Relaxed point defects in Rb2MgZn2Si2H12 (R-3m)

Each is one defect in a periodic cell, named by the atoms that it adds and removes. Nearby atoms may have rearranged, and its site needn't be the most stable one. Unless it was free, the lattice is the bulk crystal's, which may come from another functional.

One Zn vacancy (H48Mg4Rb8Si8Zn7), relaxed in r2SCAN:
75
Lattice="11.132 0 0 -16.698 9.6406 0 5.566 -3.2135 11.8227" pbc="T T T"
H 3.735 0.797 1.282
H 7.397 0.797 1.282
H -2.558 2.836 1.282
H 2.558 2.836 1.282
H -9.958 5.749 1.275
H -1.174 5.749 1.275
H -6.743 6.008 1.282
H -4.389 6.008 1.282
H -11.132 7.782 1.275
H -1.38 0.797 1.424
H 1.38 0.797 1.424
H -5.566 8.047 1.424
Si -11.132 6.427 1.918
Si -2.591 1.496 1.956
Si 2.591 1.496 1.956
Si -5.566 6.648 1.956
Rb 5.566 -0.001 3.606
Rb -8.35 4.821 3.606
Rb -2.782 4.821 3.606
Rb 0 0 4.19
Zn -2.766 1.597 4.339
Zn 2.766 1.597 4.339
Zn -11.132 6.427 4.333
Zn -5.566 6.447 4.339
H -4.145 2.393 4.797
H 4.145 2.393 4.797
H -5.566 4.854 4.797
H 0 4.857 4.885
H -12.492 7.212 4.885
H -9.772 7.212 4.885
H 2.805 0.083 5.044
H 8.327 0.083 5.044
H -1.474 2.388 5.044
H 1.474 2.388 5.044
H -6.897 7.17 5.044
H -4.235 7.17 5.044
Mg -5.566 3.214 5.879
Mg 2.824 -1.63 6.077
Mg 8.308 -1.63 6.077
Mg 0 3.261 6.077
H 5.566 1.477 6.899
H -7.07 4.082 6.899
H -4.062 4.082 6.899
H 4.221 -0.846 7.159
H 6.911 -0.846 7.159
H 1.183 -0.683 7.189
H 9.949 -0.683 7.189
H 0 1.366 7.189
H -1.378 4.079 7.159
H 1.378 4.079 7.159
H -8.41 6.408 7.159
H -2.722 6.408 7.159
Zn 5.566 -0.028 7.666
Zn -8.373 4.834 7.666
Zn -2.759 4.834 7.666
Rb -2.88 1.663 7.869
Rb 2.88 1.663 7.869
Rb -5.566 6.315 7.869
Si 0 0 8.277
Rb -11.132 6.427 8.725
H 11.132 -1.269 9.109
H -1.099 0.634 9.109
H 1.099 0.634 9.109
Si 5.566 0.232 10.046
Si -8.148 4.704 10.046
Si -2.984 4.704 10.046
H 4.384 0.964 10.601
H 6.748 0.964 10.601
H -3.027 3.315 10.601
H 3.027 3.315 10.601
H -6.923 5.362 10.601
H -4.209 5.362 10.601
H 5.566 -1.061 10.81
H -9.268 5.351 10.81
H -1.864 5.351 10.81
